Relaxed structures: I4/mmm In(101) on P63/mmc Ho(10-10)

10 cells of In(101) on 5 of Ho(10-10), with [3-1-3] along [2-423]; the film is strained by +3.1% and +1.4% in the plane and −3.7% along its normal. The learned potential PET-MAD placed the film on the substrate, for up to three pairs of terminations. DFT then relaxed up to 6 Å on each side of the interface, with the rest of the substrate held and the rest of the film rigid, and the same atoms of each slab alone.

The interface (Ho40In50), relaxed in r2SCAN+rVV10:
90
Lattice="-7.1894 5.5438 0 -3.5947 -11.0875 0 0 0 38.4" pbc="T T F"
Ho -5.404 -6.931 7.653
Ho -8.999 -1.387 7.653
Ho -5.404 -1.387 7.653
Ho -1.809 -1.387 7.653
Ho -5.404 4.157 7.653
Ho -3.607 -9.707 8.777
Ho -7.202 -4.163 8.777
Ho -3.607 -4.163 8.777
Ho -7.202 1.381 8.777
Ho -3.607 1.381 8.777
Ho -7.195 -6.931 10.752
Ho -3.6 -6.931 10.752
Ho -7.195 -1.387 10.752
Ho -3.6 -1.388 10.752
Ho -7.195 4.156 10.752
Ho -8.991 -4.16 11.845
Ho -5.396 -4.16 11.845
Ho -1.802 -4.16 11.845
Ho -5.396 1.384 11.845
Ho -1.802 1.383 11.845
Ho -5.373 -6.942 13.925
Ho -8.936 -1.402 13.944
Ho -1.771 -1.411 13.935
Ho -5.404 4.142 13.938
Ho -5.378 -1.382 13.95
Ho -3.618 -9.764 14.911
Ho -3.529 -4.158 14.949
Ho -7.12 -4.122 14.93
Ho -3.631 1.354 14.959
Ho -7.181 1.362 15.203
Ho -7.212 -6.992 16.816
Ho -3.517 -6.907 16.803
Ho -3.544 -1.424 16.863
Ho -7.146 4.116 17.201
Ho -7.124 -1.395 17.287
Ho -8.96 -4.163 17.765
Ho -5.326 -9.597 17.886
Ho -5.39 -4.38 17.918
Ho -1.85 -4.134 18.435
Ho -5.258 1.334 18.393
In -2.332 -7.15 19.666
In -5.42 -7.021 19.666
In -8.469 -6.662 19.669
In -4.849 -1.844 19.66
In -2.077 -1.052 19.659
In -7.306 -3.649 20.411
In -3.444 -10.099 20.491
In -7.088 -0.183 20.717
In -7.08 2.768 20.839
In -3.096 1.659 20.925
In -4.222 -4.613 21.01
In -2.399 -2.383 22.565
In -5.216 -1.517 22.74
In -5.373 -7.159 22.838
In -8.954 -6.479 22.82
In -1.961 -5.408 22.808
In -9.616 -2.951 22.952
In -5.159 1.491 23.034
In -1.364 0.409 23.132
In -6.651 -4.287 23.168
In -4.532 -8.801 25.566
In -7.768 -7.692 25.566
In -5.251 -5.475 25.566
In -8.487 -4.366 25.566
In -2.735 -3.257 25.566
In -5.97 -2.149 25.566
In -9.205 -1.04 25.566
In -3.454 0.069 25.566
In -6.689 1.178 25.566
In -7.408 4.504 25.566
In -3.948 -6.942 28.103
In -7.184 -5.833 28.103
In -10.419 -4.724 28.103
In -4.667 -3.615 28.103
In -7.903 -2.507 28.103
In -2.151 -1.398 28.103
In -5.386 -0.289 28.103
In -8.622 0.82 28.103
In -2.87 1.928 28.103
In -6.105 3.037 28.103
In -5.876 -7.286 30.744
In -9.112 -6.178 30.744
In -3.36 -5.069 30.744
In -6.595 -3.96 30.744
In -9.831 -2.852 30.744
In -4.079 -1.743 30.744
In -7.314 -0.634 30.744
In -1.563 0.475 30.744
In -4.798 1.583 30.744
In -8.033 2.692 30.744

The strained slab of I4/mmm In(101) alone (In50), relaxed in r2SCAN+rVV10:
50
Lattice="-7.1894 5.5438 0 -3.5947 -11.0875 0 0 0 24" pbc="T T F"
In -3.61 -7.295 6.828
In -6.846 -6.186 6.828
In -10.081 -5.078 6.828
In -4.329 -3.969 6.828
In -7.564 -2.86 6.828
In -1.813 -1.751 6.828
In -5.048 -0.643 6.828
In -8.283 0.466 6.828
In -2.532 1.575 6.828
In -5.767 2.684 6.828
In -5.544 -7.65 9.467
In -8.779 -6.541 9.467
In -3.028 -5.432 9.467
In -6.263 -4.323 9.467
In -9.498 -3.215 9.467
In -3.747 -2.106 9.467
In -6.982 -0.997 9.467
In -1.23 0.112 9.467
In -4.466 1.22 9.467
In -7.701 2.329 9.467
In -4.244 -9.106 11.994
In -7.479 -7.997 11.994
In -4.963 -5.779 11.994
In -8.198 -4.671 11.994
In -2.446 -3.562 11.994
In -5.682 -2.453 11.994
In -8.917 -1.344 11.994
In -3.165 -0.236 11.994
In -6.4 0.873 11.994
In -7.119 4.199 11.994
In -3.66 -7.246 14.531
In -6.895 -6.137 14.531
In -10.13 -5.029 14.531
In -4.379 -3.92 14.531
In -7.614 -2.811 14.531
In -1.862 -1.702 14.531
In -5.098 -0.594 14.531
In -8.333 0.515 14.531
In -2.581 1.624 14.531
In -5.817 2.733 14.531
In -5.588 -7.591 17.172
In -8.823 -6.482 17.172
In -3.071 -5.374 17.172
In -6.307 -4.265 17.172
In -9.542 -3.156 17.172
In -3.79 -2.047 17.172
In -7.026 -0.939 17.172
In -1.274 0.17 17.172
In -4.509 1.279 17.172
In -7.745 2.388 17.172
